Relaxed structures: Al0.3125Ga0.6875Sb/Al0.6875Ga0.3125Sb on Al0.6875Ga0.3125Sb(001)

Each layer is strained to the substrate's lattice, and an alloy is one quasirandom cell.

Bulk Al0.3125Ga0.6875Sb, strained in its (001) plane (5 Al, 11 Ga and 16 Sb atoms), relaxed in r2SCAN+rVV10:
32
Lattice="8.6932 0 0 0 8.6932 0 0 0 12.2251" pbc="T T T"
Ga 4.347 4.352 0.764
Al 8.692 4.351 0.761
Al 4.348 8.689 0.767
Al 8.692 8.689 0.764
Sb 2.174 0 2.309
Sb 2.181 4.347 2.301
Sb 6.511 4.357 2.297
Sb 6.52 8.682 2.305
Ga 2.176 2.176 3.834
Al 6.517 2.175 3.832
Ga 2.176 6.518 3.833
Ga 6.517 6.517 3.833
Sb 0.008 2.175 5.361
Sb 4.338 2.173 5.365
Sb 4.348 6.52 5.353
Sb 8.692 6.518 5.35
Ga 0.001 4.351 6.876
Ga 4.345 4.351 6.877
Ga 0.001 8.688 6.877
Ga 4.346 8.688 6.877
Sb 6.52 4.347 8.396
Sb 2.173 4.357 8.392
Sb 2.176 8.683 8.396
Sb 6.518 8.692 8.4
Al 2.175 2.176 9.922
Ga 6.517 2.176 9.92
Ga 2.176 6.517 9.919
Ga 6.518 6.517 9.92
Sb 0.002 6.52 11.441
Sb 4.345 6.512 11.449
Sb 4.355 2.182 11.46
Sb 8.685 2.173 11.452

Bulk Al0.6875Ga0.3125Sb, strained in its (001) plane (11 Al, 5 Ga and 16 Sb atoms), relaxed in r2SCAN+rVV10:
32
Lattice="8.6932 0 0 0 8.6932 0 0 0 12.305" pbc="T T T"
Al 4.35 4.347 0.76
Al 8.69 4.348 0.757
Ga 4.349 8.691 0.756
Al 8.69 8.692 0.755
Sb 2.182 0 2.295
Sb 2.173 4.347 2.3
Sb 6.52 4.349 2.303
Sb 6.51 8.692 2.299
Al 2.178 2.174 3.845
Al 6.515 2.175 3.846
Al 2.178 6.519 3.845
Al 6.515 6.519 3.845
Sb 0 2.172 5.388
Sb 4.347 2.18 5.399
Sb 4.348 6.513 5.395
Sb 8.691 6.522 5.384
Al -0.001 4.35 6.93
Ga 4.349 4.349 6.935
Al 4.348 8.69 6.935
Al 8.692 8.691 6.933
Sb 6.519 0 8.476
Sb 6.511 4.347 8.472
Sb 2.183 4.354 8.464
Sb 2.173 8.685 8.468
Al 2.178 2.171 9.998
Ga 6.515 2.173 9.998
Ga 2.178 6.52 9.997
Ga 6.515 6.521 9.998
Sb 4.354 2.166 11.535
Sb 8.685 2.175 11.524
Sb -0.001 6.519 11.517
Sb 4.347 6.527 11.527

A superlattice of the two layers (27 Al, 21 Ga and 48 Sb atoms), relaxed in r2SCAN:
96
Lattice="8.6932 0 0 0 8.6932 0 0 0 36.7952" pbc="T T T"
Al 0.001 4.35 0.761
Ga 4.344 4.349 0.767
Al 0.002 8.69 0.769
Al 4.345 8.69 0.773
Sb 2.173 0.001 2.314
Sb 2.18 4.346 2.304
Sb 6.513 4.353 2.295
Sb 6.521 8.686 2.305
Ga 2.176 2.176 3.837
Al 6.517 2.175 3.832
Ga 2.176 6.518 3.833
Ga 6.518 6.517 3.83
Sb 0.007 2.176 5.362
Sb 4.34 2.173 5.365
Sb 4.35 6.52 5.354
Sb 8.691 6.517 5.35
Ga 0.001 4.351 6.879
Ga 4.346 4.351 6.879
Ga 0.001 8.689 6.879
Ga 4.346 8.688 6.879
Sb 6.518 -0.001 8.403
Sb 6.52 4.347 8.399
Sb 2.173 4.356 8.395
Sb 2.176 8.684 8.4
Al 2.174 2.176 9.925
Ga 6.517 2.176 9.923
Ga 2.176 6.517 9.92
Ga 6.518 6.516 9.922
Sb 0.003 6.52 11.441
Sb 4.344 6.512 11.449
Sb 4.354 2.18 11.46
Sb 8.685 2.173 11.453
Ga 4.348 4.351 12.986
Al 8.691 4.351 12.984
Al 4.349 8.689 12.988
Al 8.692 8.689 12.984
Sb 2.174 0 14.522
Sb 2.182 4.347 14.518
Sb 6.511 4.356 14.517
Sb 6.521 8.682 14.52
Ga 2.179 2.173 16.045
Al 6.516 2.171 16.045
Ga 2.178 6.521 16.045
Ga 6.516 6.519 16.049
Sb 0.008 2.175 17.573
Sb 4.34 2.167 17.582
Sb 0.001 6.518 17.568
Sb 4.346 6.526 17.577
Al 0.003 -0.001 19.108
Al 0.003 4.348 19.109
Al 4.344 4.347 19.114
Ga 4.344 8.692 19.107
Sb 6.51 0.001 20.644
Sb 6.521 4.346 20.649
Sb 2.183 8.691 20.65
Sb 2.173 4.349 20.654
Al 2.178 2.175 22.191
Al 6.515 2.174 22.191
Al 2.178 6.519 22.194
Al 6.515 6.519 22.187
Sb 0 2.171 23.729
Sb 4.347 2.181 23.741
Sb 4.35 6.513 23.737
Sb 8.69 6.523 23.725
Ga 4.349 4.35 25.276
Al 8.692 4.35 25.268
Al 4.348 8.691 25.274
Al 8.691 8.691 25.271
Sb 6.52 0 26.812
Sb 6.512 4.347 26.81
Sb 2.182 4.354 26.802
Sb 2.173 8.686 26.805
Al 2.176 2.171 28.335
Ga 6.514 2.173 28.336
Ga 2.178 6.521 28.335
Ga 6.515 6.522 28.336
Sb 4.353 2.167 29.872
Sb 8.685 2.176 29.862
Sb -0.001 6.518 29.856
Sb 4.347 6.526 29.866
Al 8.69 -0.001 31.397
Al 4.35 4.347 31.404
Al 8.69 4.348 31.399
Ga 4.349 8.691 31.396
Sb 2.182 0.001 32.932
Sb 2.173 4.346 32.938
Sb 6.521 4.349 32.945
Sb 6.51 8.691 32.939
Al 2.178 2.174 34.48
Al 6.515 2.174 34.482
Al 2.178 6.52 34.476
Al 6.515 6.52 34.484
Sb 0.001 2.17 36.02
Sb 4.346 2.179 36.032
Sb 0.004 6.524 36.016
Sb 4.343 6.514 36.028
